Relaxed point defects in NbTa2C3 (Immm)

Each is one defect in a periodic cell, named by the atoms that it adds and removes. Nearby atoms may have rearranged, and its site needn't be the most stable one. Unless it was free, the lattice is the bulk crystal's, which may come from another functional.

One interstitial H atom (C24HNb8Ta16), relaxed in r2SCAN with the lattice free:
49
Lattice="12.6917 0 0 -19.0375 0.0062 -4.4796 -19.0375 9.477 -0.0134" pbc="T T T"
Nb -12.692 0.013 -4.47
Nb -9.515 0.013 -4.47
C -23.795 4.747 -4.485
C -17.449 4.741 -4.484
Ta -28.539 6.304 -4.475
Ta -19.051 6.304 -4.475
C -30.141 7.87 -4.481
H -23.795 8.77 -3.91
Ta -7.926 1.587 -2.252
Ta -4.757 1.552 -2.266
Ta -1.589 1.587 -2.252
C -6.34 3.136 -2.25
C -3.175 3.136 -2.25
Nb -11.103 4.741 -2.253
Ta -20.635 7.921 -2.255
Ta -17.449 7.901 -2.31
Ta -14.263 7.921 -2.255
C -25.377 9.474 -2.266
C -22.213 9.474 -2.266
C -9.512 0.004 -2.248
C -0.002 0.004 -2.248
Ta -11.103 1.569 -2.229
C -12.689 3.137 -2.248
C -9.518 3.137 -2.248
Nb -17.449 4.737 -2.24
Nb -14.275 4.754 -2.248
Nb -7.932 4.754 -2.248
C -22.207 6.342 -2.246
C -12.691 6.342 -2.246
C -19.039 6.352 -2.244
C -15.86 6.352 -2.244
Ta -23.795 7.857 -2.117
C -4.757 7.818 -0.054
Nb -0.124 0.063 -0.045
Nb 3.301 0.063 -0.045
C -1.604 1.624 -0.015
C 1.588 1.602 -0.013
C 4.781 1.624 -0.015
C 7.934 1.609 -0.01
Ta -6.352 3.157 -0.01
Ta -3.163 3.157 -0.01
Ta 0.002 3.184 -0.008
Ta 3.175 3.184 -0.008
C -7.934 4.731 -0.008
C -1.58 4.731 -0.008
Ta -6.372 6.285 -0.016
Ta -3.143 6.285 -0.016
C -14.268 7.866 -0.017
C -7.938 7.866 -0.017
